Relaxed structures from a DFT study of randomly placed Co vacancies in CoSi (P213); 12.0 per 100 lattice sites, or 24% of the Co sites

They can include metastable forms, forms that only their symmetry keeps from distorting, and reference structures, such as a clean host or a free molecule. Many lattices were held, and may come from another functional. Learned potentials proposed many of the starting structures, and made any amorphous part.

A periodic cell (73 Co and 96 Si atoms), relaxed in PBEsol with the lattice free:
169
Lattice="0.0103 -8.66 -8.6687 -0.0003 -8.6693 8.6781 -13.0018 0.0075 0.008" pbc="T T T"
Co -12.346 -8.021 -8.009
Si -10.135 -8.047 -7.194
Co -9.263 -10.155 -7.121
Si -1.488 -8.048 -7.118
Si -5.773 -7.887 -7.141
Si -12.373 -11.42 -5.873
Co -7.101 -9.271 -5.898
Si -12.332 -7.098 -5.889
Si -3.674 -7.084 -5.886
Si -7.99 -11.494 -5.801
Si -8.039 -7.203 -5.702
Si -0.692 -9.374 -5.15
Co -5.87 -11.456 -4.957
Co -10.219 -11.409 -4.961
Co -1.552 -11.439 -4.986
Si -9.263 -9.251 -4.994
Si -4.996 -9.329 -5.025
Co -5.896 -7.095 -4.957
Co -1.538 -7.122 -5.011
Si -9.366 -5.086 -4.928
Co -12.388 -8.028 -3.801
Co -3.687 -8.034 -3.769
Co -12.368 -12.361 -3.702
Co -8.055 -12.435 -3.685
Co -3.698 -12.363 -3.702
Si -11.525 -10.098 -3.695
Si -7.196 -10.09 -3.685
Si -2.834 -10.125 -3.674
Si -11.427 -5.882 -3.742
Co -8.047 -3.72 -3.684
Co -3.727 -3.718 -3.682
Si -7.243 -5.829 -3.553
Si -2.788 -5.776 -3.604
Co -12.32 -3.745 -3.641
Si -10.118 -7.875 -3.01
Si -5.818 -7.971 -2.856
Si -1.492 -7.993 -2.879
Si -5.883 -3.701 -2.858
Si -10.142 -12.311 -2.839
Si -5.83 -12.307 -2.832
Si -1.478 -12.346 -2.849
Co -9.282 -10.161 -2.83
Co -4.95 -10.181 -2.789
Co -0.641 -10.203 -2.811
Co -4.937 -5.876 -2.809
Co -0.594 -5.884 -2.784
Si -10.171 -3.708 -2.741
Si -1.527 -3.734 -2.749
Co -11.45 -9.238 -1.563
Co -7.139 -9.242 -1.565
Si -8.05 -7.1 -1.608
Si -12.297 -15.824 -1.465
Co -7.129 -13.655 -1.533
Co -11.416 -13.609 -1.527
Co -2.789 -13.63 -1.515
Si -12.311 -11.467 -1.463
Si -7.999 -11.507 -1.476
Si -3.64 -11.491 -1.462
Co -2.794 -9.272 -1.522
Si -12.286 -7.12 -1.476
Si -3.65 -7.145 -1.494
Si -12.273 -2.856 -1.476
Si -7.833 -2.894 -1.47
Si -3.627 -2.872 -1.516
Si -5.106 -4.912 -0.78
Si -9.295 -13.712 -0.699
Si -9.352 -9.312 -0.701
Si -0.653 -9.328 -0.685
Co -10.184 -7.069 -0.663
Co -5.91 -7.056 -0.66
Si -9.463 -4.966 -0.702
Si -0.727 -4.987 -0.69
Si -5.025 -0.727 -0.676
Co -10.15 -15.788 -0.633
Co -5.896 -15.758 -0.571
Co -1.528 -15.792 -0.579
Si -4.987 -13.685 -0.645
Si -0.672 -13.678 -0.635
Co -5.866 -11.454 -0.601
Co -10.201 -11.413 -0.567
Co -1.527 -11.426 -0.582
Si -5.017 -9.331 -0.647
Co -1.551 -7.078 -0.609
Co -10.211 -2.766 -0.59
Co -1.562 -2.762 -0.579
Si -9.244 -0.611 -0.612
Co -3.69 -16.689 0.647
Co -8.064 -8.046 0.611
Co -3.676 -8.014 0.632
Co -12.396 -3.713 0.626
Co -8.038 -3.715 0.607
Co -3.755 -3.728 0.561
Si -7.139 -1.5 0.591
Si -11.509 -14.487 0.733
Si -7.197 -14.537 0.744
Si -2.861 -14.5 0.746
Co -8.042 -12.351 0.68
Co -3.709 -12.377 0.674
Co -12.383 -12.349 0.669
Si -7.243 -10.179 0.739
Co -12.382 -8.04 0.655
Si -11.599 -5.84 0.716
Si -7.195 -5.797 0.666
Si -2.809 -5.782 0.692
Si -11.524 -10.11 0.797
Si -2.766 -10.072 0.769
Si -11.551 -1.471 0.814
Si -2.8 -1.444 0.758
Si -5.87 -3.609 1.427
Si -5.795 -12.282 1.545
Si -1.458 -12.206 1.548
Si -10.192 -8.074 1.547
Si -5.822 -7.968 1.471
Si -10.167 -3.647 1.507
Si -1.474 -3.609 1.525
Co -4.945 -1.529 1.529
Co -9.271 -14.601 1.607
Si -10.099 -12.256 1.557
Co -4.917 -10.186 1.604
Si -1.491 -8.055 1.559
Co -9.317 -5.884 1.552
Co -4.948 -5.886 1.575
Co -11.441 -13.609 2.806
Co -7.091 -13.562 2.784
Co -2.746 -13.598 2.803
Si -12.344 -11.418 2.828
Co -7.092 -9.281 2.8
Si -12.35 -7.155 2.787
Co -11.497 -4.957 2.805
Co -7.115 -4.982 2.827
Co -2.758 -4.992 2.802
Si -3.664 -2.872 2.824
Si -3.646 -11.452 2.922
Si -8.049 -11.439 2.867
Si -3.662 -7.333 2.88
Si -7.93 -7.153 2.886
Si -4.978 -13.698 3.599
Si -0.604 -13.724 3.612
Si -9.363 -9.365 3.552
Si -0.716 -9.397 3.609
Si -0.639 -5.104 3.606
Co -1.516 -11.475 3.743
Co -10.23 -11.44 3.741
Si -4.938 -9.26 3.697
Co -10.224 -7.152 3.732
Co -1.566 -7.203 3.716
Si -5.044 -5.105 3.701
Si -9.364 -5.041 3.678
Si -7.081 -10.228 4.925
Co -12.397 -8.079 4.942
Co -8.015 -8.065 4.952
Si -7.121 -5.924 5.008
Si -2.86 -5.862 5.015
Si -11.516 -5.848 5.047
Si -11.501 -10.143 5.056
Si -2.818 -10.111 5.064
Co -4.913 -10.181 5.85
Si -10.107 -7.991 5.839
Si -5.788 -7.991 5.779
Co -9.243 -10.229 5.908
Co -0.659 -10.228 5.935
Si -1.562 -8.077 5.893
Co -4.94 -5.925 5.887
Co -0.651 -5.909 5.883
Co -7.11 -9.308 7.118
Si -8.034 -7.168 7.116
Co -11.443 -9.28 7.178
Si -3.624 -7.262 7.179
Si -0.708 -9.33 8.001

A periodic cell (73 Co and 96 Si atoms), relaxed in PBEsol with the lattice free:
169
Lattice="4.3357 -8.663 4.3285 13.0055 4.3331 0.0048 0.0031 4.3381 12.9955" pbc="T T T"
Co 4.927 0.621 0.587
Si 10.164 2.802 0.669
Co 3.701 -1.533 1.549
Si 2.818 0.711 1.463
Si 7.173 0.666 1.469
Si 11.515 0.653 1.462
Co 8.029 2.772 1.505
Co 12.386 2.776 1.539
Si 5.004 -2.835 2.848
Co 5.845 -0.603 2.795
Co 10.206 -0.637 2.805
Si 13.718 1.43 2.838
Si 9.348 1.494 2.844
Co 10.226 3.697 2.795
Si 9.393 -2.824 2.864
Co 1.536 -0.607 2.852
Si 4.973 1.469 2.89
Si 3.577 -4.974 3.617
Si 7.99 3.657 3.619
Si 7.944 -5.045 3.681
Co 2.797 -2.758 3.742
Co 7.111 -2.772 3.717
Co 15.793 -2.786 3.693
Si 7.946 -0.657 3.692
Si 12.29 -0.735 3.68
Si 3.686 -0.591 3.741
Co 11.477 1.577 3.748
Co 2.793 1.557 3.778
Co 7.099 1.561 3.762
Si 12.382 3.69 3.756
Co 4.994 -8.043 4.941
Si 5.876 -5.899 4.945
Co 4.973 -3.726 4.948
Co 9.307 -3.683 4.939
Co 13.614 -3.726 4.922
Si 10.148 -5.834 4.972
Si 1.365 -1.465 5.046
Si 5.689 -1.457 5.03
Si 10.22 -1.529 4.962
Si 14.509 -1.497 5.01
Co 9.3 0.649 4.975
Co 13.645 0.607 4.95
Si 5.815 2.836 5.038
Si 10.084 2.826 5.057
Si 11.487 -3.629 5.724
Si 15.876 -3.674 5.818
Si 2.905 -3.615 5.848
Si 7.157 -3.617 5.842
Co 12.379 -1.544 5.85
Si 11.555 4.995 5.811
Co 3.737 -5.892 5.874
Co 8.024 -5.866 5.863
Co 8.041 -1.548 5.907
Si 7.211 0.741 5.874
Si 2.765 0.759 5.88
Si 11.581 0.77 5.877
Co 3.709 2.812 5.952
Co 10.195 -4.952 7.114
Si 4.92 -2.82 7.128
Co 5.846 -0.668 7.116
Co 1.545 -0.604 7.116
Co 10.214 -0.606 7.125
Co 14.59 -0.571 7.136
Si 9.28 1.564 7.142
Co 5.909 3.704 7.13
Co 10.218 3.719 7.124
Co 5.864 -4.914 7.163
Si 9.344 -2.833 7.203
Si 13.697 -2.841 7.164
Si 4.952 1.435 7.193
Si 13.649 1.59 7.153
Si 4.995 -7.191 7.283
Si 0.732 1.527 7.273
Si 3.634 -0.84 7.942
Si 7.953 -4.966 8.018
Co 11.481 -2.795 8.035
Si 7.951 -0.731 8.033
Si 12.329 -0.656 7.987
Co 7.124 1.566 8.044
Co 11.469 1.608 8.029
Si 12.405 3.732 8.031
Si 3.721 3.764 8.045
Si 3.723 -4.969 8.053
Co 15.82 -2.801 8.063
Si 8.057 3.697 8.088
Co 11.452 5.89 8.061
Si 1.49 2.672 9.233
Co 9.261 -3.707 9.304
Co 13.607 -3.729 9.291
Si 5.866 -1.581 9.32
Si 10.133 -1.489 9.346
Co 4.923 0.598 9.277
Co 9.272 0.683 9.31
Co 13.641 0.66 9.272
Si 14.548 2.807 9.27
Si 5.794 2.892 9.317
Si 5.828 -5.657 9.441
Si 14.502 -1.472 9.364
Si 10.087 2.937 9.389
Si 2.827 0.713 10.091
Si 7.185 0.688 10.149
Si 15.864 0.712 10.056
Co 3.682 2.818 10.139
Si 11.422 4.938 10.13
Si 7.312 5 10.119
Si 11.534 -3.659 10.168
Co 3.773 -1.592 10.196
Co 7.991 -1.623 10.206
Co 12.37 -1.514 10.219
Co 16.736 -1.513 10.235
Si 11.493 0.717 10.158
Co 12.398 2.822 10.178
Co 12.401 7.119 10.165
Si 7.059 -3.701 10.414
Co 1.571 3.742 11.379
Co 5.896 3.707 11.409
Co 14.565 3.726 11.403
Si 9.331 5.808 11.377
Si 13.707 5.809 11.447
Co 5.914 -0.595 11.464
Co 10.195 -0.615 11.458
Co 14.548 -0.59 11.487
Si 5.066 1.531 11.525
Si 9.271 1.582 11.455
Si 9.322 -2.885 11.555
Si 13.659 -2.875 11.551
Si 13.672 1.49 11.557
Si 5.114 -2.909 11.662
Si 3.682 -0.669 12.294
Si 7.987 -0.74 12.331
Si 7.982 3.456 12.277
Si 3.635 3.682 12.281
Si 12.297 3.679 12.259
Co 11.451 5.84 12.299
Co 7.157 5.855 12.303
Si 12.368 7.975 12.291
Co 11.484 -2.766 12.392
Si 12.384 -0.629 12.391
Si 16.726 -0.598 12.354
Co 2.803 1.545 12.371
Co 15.802 1.544 12.396
Co 11.463 1.564 12.37
Si 5.9 -1.541 13.603
Co 4.978 0.637 13.627
Co 9.27 0.64 13.592
Si 5.875 2.796 13.598
Co 9.291 4.914 13.563
Co 13.648 4.948 13.636
Si 10.167 -1.509 13.672
Si 14.438 -1.424 13.663
Si 10.167 2.832 13.682
Si 1.51 2.851 13.68
Si 14.533 2.882 13.728
Si 7.168 -3.614 14.322
Si 11.603 0.632 14.434
Si 7.157 0.728 14.435
Co 3.723 -1.536 14.53
Co 8.066 -1.549 14.537
Si 2.79 0.633 14.547
Si 15.959 0.663 14.462
Co 8.023 2.8 14.536
Co 12.425 2.758 14.572
Co 14.56 -0.64 15.745
Si 9.343 -2.865 15.79
Si 5.105 -2.823 15.844
Co 5.893 -0.65 15.775
Co 10.252 -0.6 15.757
Si 13.697 1.458 15.803
Si 12.373 -0.728 16.526

A periodic cell (73 Co and 96 Si atoms), relaxed in PBEsol with the lattice free:
169
Lattice="0.0043 -8.6915 -8.6625 0.0026 -8.6917 8.6628 -12.9837 -4.3406 0.0014" pbc="T T T"
Co -12.34 -12.402 -8.023
Si -2.833 -10.202 -7.973
Si -10.141 -12.353 -7.177
Si -1.486 -8.012 -7.172
Co -4.942 -10.253 -7.106
Co -0.624 -10.252 -7.124
Co -11.44 -13.68 -5.86
Co -7.111 -9.288 -5.893
Co -7.088 -13.688 -5.85
Si -3.628 -11.647 -5.814
Si -12.274 -11.525 -5.794
Si -7.944 -11.536 -5.806
Co -2.8 -9.309 -5.835
Si -3.702 -7.242 -5.717
Si -9.358 -9.314 -5.064
Si -9.316 -13.715 -4.989
Si -0.677 -9.362 -4.996
Si -4.869 -13.704 -4.923
Co -5.793 -11.532 -4.913
Co -1.58 -11.509 -4.948
Co -10.19 -11.443 -4.944
Si -4.945 -9.332 -4.933
Co -5.88 -7.139 -4.948
Co -1.567 -7.142 -4.926
Co -12.392 -16.762 -3.708
Si -2.896 -14.594 -3.707
Co -12.344 -12.387 -3.68
Co -8.027 -12.379 -3.67
Si -2.882 -10.135 -3.667
Co -12.327 -8.069 -3.707
Co -8.019 -8.026 -3.71
Si -11.5 -14.53 -3.637
Si -7.165 -14.537 -3.621
Si -7.141 -10.169 -3.641
Si -2.909 -5.882 -3.587
Si -11.443 -10.141 -3.549
Si -10.131 -16.722 -2.862
Si -1.551 -12.344 -2.869
Si -5.682 -7.995 -2.868
Co -9.288 -14.578 -2.76
Co -0.658 -14.613 -2.824
Si -5.75 -12.366 -2.816
Si -10.132 -12.322 -2.78
Co -0.643 -10.211 -2.775
Si -10.145 -8.05 -2.795
Si -1.516 -7.99 -2.822
Si -1.456 -3.668 -2.806
Co -9.286 -10.235 -2.741
Co -4.94 -10.238 -2.747
Co -0.59 -5.897 -2.739
Co -7.087 -18.03 -1.567
Si -3.709 -15.845 -1.587
Co -2.812 -13.684 -1.58
Si -8.034 -7.127 -1.595
Co -7.111 -4.978 -1.595
Si -3.703 -2.827 -1.568
Co -11.45 -17.995 -1.537
Si -12.331 -15.882 -1.483
Co -11.421 -13.645 -1.498
Co -7.087 -13.638 -1.538
Co -7.081 -9.317 -1.509
Co -2.81 -9.263 -1.524
Si -12.109 -7.197 -1.47
Si -3.688 -7.164 -1.517
Co -2.773 -5.033 -1.503
Si -8.008 -15.926 -1.384
Si -3.723 -11.584 -1.447
Si -12.333 -11.547 -1.445
Si -7.879 -11.49 -1.433
Si -4.984 -13.769 -0.753
Si -4.968 -18.122 -0.733
Si -0.689 -13.713 -0.673
Si -9.536 -9.395 -0.675
Co -5.867 -7.131 -0.668
Si -9.346 -5.138 -0.701
Si -4.972 -5.069 -0.719
Si -0.647 -5.041 -0.668
Co -5.847 -2.825 -0.662
Si -9.262 -18.003 -0.619
Co -10.182 -15.846 -0.561
Co -5.892 -15.837 -0.629
Co -1.546 -15.836 -0.639
Si -9.307 -13.743 -0.59
Co -1.583 -11.494 -0.601
Si -0.727 -9.351 -0.61
Si -4.976 -9.295 -0.599
Co -1.547 -2.808 -0.631
Co -8.114 -8.067 0.525
Si -7.178 -18.836 0.637
Co -3.692 -16.762 0.607
Co -12.312 -12.351 0.615
Co -7.985 -12.389 0.64
Si -11.43 -10.206 0.63
Si -7.203 -10.202 0.639
Co -12.364 -8.087 0.612
Si -11.446 -5.888 0.61
Co -3.663 -3.76 0.637
Co -8.018 -3.725 0.624
Si -11.463 -18.825 0.724
Co -12.363 -16.745 0.653
Si -2.837 -14.55 0.701
Si -11.465 -14.496 0.711
Co -3.768 -12.409 0.668
Si -3.003 -10.128 0.696
Si -2.738 -5.898 0.707
Si -7.154 -5.844 0.672
Si -7.189 -14.538 0.838
Si -10.184 -7.957 1.412
Si -5.756 -8.046 1.42
Co -9.275 -18.921 1.535
Si -10.174 -16.776 1.519
Si -5.803 -16.73 1.461
Si -10.062 -12.267 1.506
Si -1.502 -12.323 1.529
Co -9.287 -5.882 1.521
Si -5.789 -3.694 1.487
Co -4.949 -14.616 1.554
Co -0.592 -14.566 1.592
Si -5.857 -12.477 1.569
Co -0.628 -10.196 1.563
Si -1.418 -7.808 1.565
Co -4.89 -5.927 1.562
Si -1.535 -3.767 1.557
Si -8.025 -15.824 2.743
Co -7.088 -9.329 2.723
Si -12.255 -15.922 2.814
Co -2.811 -13.665 2.815
Co -11.417 -13.622 2.8
Si -12.356 -11.47 2.77
Si -7.962 -11.493 2.778
Si -3.73 -11.484 2.81
Co -11.443 -9.319 2.754
Co -2.736 -9.293 2.763
Si -7.97 -7.219 2.805
Si -3.604 -7.224 2.849
Si -12.333 -7.22 2.852
Si -5.115 -13.675 3.64
Si -9.291 -9.405 3.553
Si -4.985 -9.434 3.55
Si -0.814 -5.159 3.585
Co -10.169 -15.829 3.682
Si -9.328 -13.72 3.66
Si -0.683 -13.707 3.683
Co -10.213 -11.456 3.706
Co -1.531 -11.476 3.732
Si -0.588 -9.311 3.726
Co -10.187 -7.153 3.7
Co -5.855 -7.105 3.725
Co -8.016 -12.412 4.897
Co -3.721 -12.428 4.935
Si -7.075 -10.229 4.915
Co -8.013 -8.082 4.95
Co -3.722 -8.115 4.93
Si -11.483 -14.455 4.987
Si -7.189 -14.508 4.98
Si -11.543 -10.186 4.99
Si -2.916 -10.232 5.039
Si -5.808 -12.226 5.745
Si -1.487 -8.015 5.673
Si -10.138 -12.347 5.8
Co -9.261 -10.224 5.848
Si -5.784 -7.97 5.832
Co -0.575 -10.229 5.874
Co -11.418 -13.637 7.094
Co -2.809 -9.325 7.096
Si -7.995 -11.561 7.164
Si -12.323 -11.524 7.179
Co -10.191 -11.474 8.024
Si -0.672 -9.367 7.969
